Relaxed structures: KAlC2O6

The amount of N in KAlC2O6 was varied, by putting it in place of one O atom in cells of 40 and 10 atoms. In each cell the atoms and the lattice relaxed.

KAlC2O6 (R-3), relaxed in HSE06:
{"group": "R-3", "cell": {"a": 4.702, "c": 18.063}, "sites": [["Al", "3b", 0, 0, 0.5], ["C", "6c", 0, 0, 0.2254], ["K", "3a", 0, 0, 0], ["O", "18f", 0.0348, 0.4346, 0.8942]]}

KAlC2O6 (R-3), relaxed in r2SCAN+D4:
{"group": "R-3", "cell": {"a": 4.695, "c": 17.677}, "sites": [["Al", "3b", 0, 0, 0.5], ["C", "6c", 0, 0, 0.2266], ["K", "3a", 0, 0, 0], ["O", "18f", 0.0337, 0.6013, 0.8953]]}

N substituting for O in KAlC2O6 (R-3), 4.17% N, spin-polarized, relaxed in HSE06:
40
Lattice="-4.7112 -2.7289 6.0337 4.7063 -2.7156 6.036 0.0091 5.4523 6.0386" pbc="T T T"
O 0.87 -0.944 4.113
C -0.002 -0.011 4.083
O 0.37 1.21 4.091
O -1.243 -0.304 4.161
K 2.35 1.361 6.033
O -2.742 -2.578 7.946
N 2.072 -2.568 7.893
C 2.371 -1.297 7.948
O 3.616 -0.982 7.862
O 1.464 -0.392 7.949
C -2.35 -1.362 7.993
O -1.101 -1.094 7.962
O -3.202 -0.412 7.959
O -0.386 1.512 7.971
C 0.009 2.726 8.01
O 1.256 3 7.951
O -0.85 3.671 7.998
Al -0.004 0.006 9.064
Al -2.356 4.057 9.095
C -0.01 -2.721 10.119
O 3.213 0.419 10.142
C -2.362 1.345 10.134
C 2.357 1.367 10.11
O 2.748 2.582 10.139
O 0.847 -3.668 10.163
O -1.256 -2.992 10.151
O 0.386 -1.507 10.151
O -1.496 0.407 10.164
O -3.606 1.067 10.165
O 1.108 1.094 10.163
O -1.98 2.564 10.191
K -0.012 2.736 12.039
K 2.354 -1.347 12.072
K 4.699 2.728 12.073
O -0.398 -1.202 13.996
C 0.006 0.006 14.042
O 1.256 0.255 14.028
O -0.841 0.965 13.994
Al 0 -2.716 15.077
Al -2.346 1.366 15.082

N substituting for O in KAlC2O6 (R-3), 4.17% N, spin-polarized, relaxed in PBEsol:
40
Lattice="-4.7219 -2.7321 5.9554 4.7087 -2.7206 5.9503 0.0034 5.4532 5.953" pbc="T T T"
C -0.001 -0.015 4.041
O 0.391 1.211 4.041
O 0.866 -0.967 4.072
O -1.255 -0.292 4.127
K 2.352 1.359 5.943
O 3.617 -0.977 7.719
O -2.78 -2.587 7.828
N 2.07 -2.573 7.794
C 2.361 -1.303 7.819
O -1.103 -1.118 7.842
O -3.209 -0.397 7.839
O 1.447 -0.387 7.803
O -0.417 1.505 7.847
O 1.264 2.976 7.829
C -2.365 -1.368 7.874
C 0.002 2.721 7.889
O -0.847 3.687 7.879
Al -0.016 0 8.937
Al -2.365 4.061 8.97
O 0.835 -3.693 10.04
O -1.276 -2.982 10.024
C -0.015 -2.727 9.992
O 0.4 -1.508 10.021
O -1.514 0.385 10.037
O 3.2 0.392 10.008
O -3.631 1.083 10.044
O 1.091 1.105 10.026
C -2.371 1.345 10.009
C 2.353 1.361 9.976
O 2.766 2.579 10.007
O -1.967 2.566 10.064
K 2.345 -1.355 11.904
K -0.004 2.736 11.883
K 4.686 2.723 11.907
O -0.43 -1.209 13.796
C -0.005 0.002 13.839
O 1.259 0.234 13.821
O -0.844 0.98 13.789
Al -0.008 -2.721 14.874
Al -2.36 1.36 14.875

N substituting for O in KAlC2O6 (R-3), 4.17% N, spin-polarized, relaxed in r2SCAN:
40
Lattice="-4.7134 -2.7284 5.951 4.7063 -2.7153 5.9514 0.0078 5.4526 5.9553" pbc="T T T"
C -0.002 -0.013 4.04
O 0.377 1.213 4.046
O 0.871 -0.953 4.07
O -1.249 -0.302 4.121
K 2.349 1.361 5.947
O 3.62 -0.979 7.734
O -2.753 -2.581 7.823
N 2.071 -2.569 7.774
C 2.369 -1.298 7.822
O -1.098 -1.098 7.839
O -3.205 -0.403 7.837
O 1.459 -0.386 7.82
O -0.395 1.509 7.847
O 1.261 2.996 7.827
C -2.353 -1.361 7.87
C 0.008 2.726 7.887
O -0.85 3.679 7.877
Al -0.006 0.007 8.938
Al -2.358 4.059 8.97
O 0.845 -3.675 10.036
O -1.265 -2.987 10.023
C -0.012 -2.72 9.993
O 0.391 -1.502 10.024
O -1.498 0.4 10.036
O 3.21 0.41 10.013
O -3.616 1.071 10.04
O 1.1 1.099 10.033
C -2.364 1.345 10.008
C 2.355 1.367 9.982
O 2.755 2.585 10.009
O -1.976 2.567 10.064
K 2.351 -1.345 11.905
K -0.013 2.739 11.878
K 4.696 2.725 11.906
O -0.408 -1.204 13.79
C 0.003 0.007 13.835
O 1.26 0.251 13.821
O -0.842 0.974 13.787
Al -0.003 -2.715 14.869
Al -2.349 1.367 14.874

N substituting for O in KAlC2O6 (R-3), 4.17% N, spin-polarized, relaxed in r2SCAN+D4:
40
Lattice="-4.7085 -2.7249 5.8977 4.6993 -2.7116 5.8965 0.0069 5.446 5.9014" pbc="T T T"
O 0.871 -0.952 4.041
C -0.002 -0.013 4.013
O 0.375 1.212 4.017
O -1.249 -0.303 4.094
K 2.344 1.359 5.892
O -2.752 -2.578 7.743
N 2.069 -2.567 7.695
C 2.364 -1.296 7.741
O 3.615 -0.975 7.652
O 1.453 -0.385 7.739
O 1.259 2.993 7.747
C -2.352 -1.359 7.79
O -1.097 -1.096 7.76
O -3.203 -0.401 7.757
O -0.396 1.506 7.767
C 0.006 2.723 7.807
O -0.852 3.675 7.798
Al -0.008 0.007 8.858
Al -2.356 4.054 8.89
O -1.265 -2.983 9.94
C -0.013 -2.716 9.911
O 0.389 -1.499 9.942
O 3.206 0.409 9.93
C -2.363 1.344 9.927
C 2.351 1.366 9.899
O 2.75 2.583 9.926
O 0.843 -3.671 9.954
O -1.497 0.399 9.954
O -3.614 1.068 9.959
O 1.096 1.098 9.951
O -1.976 2.565 9.982
K 2.347 -1.343 11.796
K -0.013 2.737 11.773
K 4.688 2.721 11.798
O -0.411 -1.203 13.656
C 0.001 0.008 13.701
O 1.257 0.252 13.687
O -0.844 0.975 13.653
Al -0.005 -2.711 14.733
Al -2.348 1.366 14.738

N substituting for O in KAlC2O6 (R-3), 16.7% N, spin-polarized, relaxed in HSE06:
10
Lattice="-4.7307 -0.0279 -0.0073 2.3413 -4.1208 -0.0064 2.382 1.4061 6.0817" pbc="T T T"
O 1.265 -2.398 1.878
N -2.647 0.163 1.888
C 0.014 -2.692 1.956
O -0.875 -1.769 1.98
Al 2.35 -1.382 3.067
O 2.696 -2.926 4.122
O 0.858 -0.958 4.144
C -0.019 -0.027 4.12
O -1.257 -0.329 4.198
K 4.672 -2.724 6.032

N substituting for O in KAlC2O6 (R-3), 16.7% N, spin-polarized, relaxed in PBEsol:
10
Lattice="-4.7517 -0.0212 0.0098 2.3574 -4.1242 -0.0031 2.3692 1.3861 5.9567" pbc="T T T"
O 1.255 -2.395 1.806
C -0.005 -2.702 1.908
O -0.902 -1.768 1.912
N -2.672 0.157 1.878
Al 2.352 -1.39 3.009
O 2.725 -2.939 4.047
O 0.85 -0.991 4.089
O -1.274 -0.331 4.149
C -0.023 -0.042 4.06
K 2.328 1.379 5.928

N substituting for O in KAlC2O6 (R-3), 16.7% N, spin-polarized, relaxed in r2SCAN:
10
Lattice="-4.7358 -0.0273 -0.0023 2.3443 -4.1208 -0.0092 2.3782 1.4064 5.9796" pbc="T T T"
O 1.266 -2.395 1.824
N -2.656 0.164 1.85
C 0.009 -2.691 1.907
O -0.882 -1.76 1.93
Al 2.35 -1.38 3.015
O 2.702 -2.924 4.062
O 0.857 -0.967 4.092
O -1.266 -0.33 4.149
C -0.021 -0.029 4.068
K 2.327 1.396 5.941

N substituting for O in KAlC2O6 (R-3), 16.7% N, spin-polarized, relaxed in r2SCAN+D4:
10
Lattice="-4.7305 -0.027 0.0007 2.3419 -4.1159 -0.0104 2.3717 1.4042 5.918" pbc="T T T"
O 1.263 -2.39 1.794
N -2.654 0.163 1.824
C 0.007 -2.688 1.878
O -0.884 -1.758 1.9
Al 2.345 -1.379 2.984
O 2.697 -2.92 4.027
C -0.023 -0.03 4.037
O 0.856 -0.967 4.06
O -1.267 -0.331 4.119
K 2.322 1.394 5.882
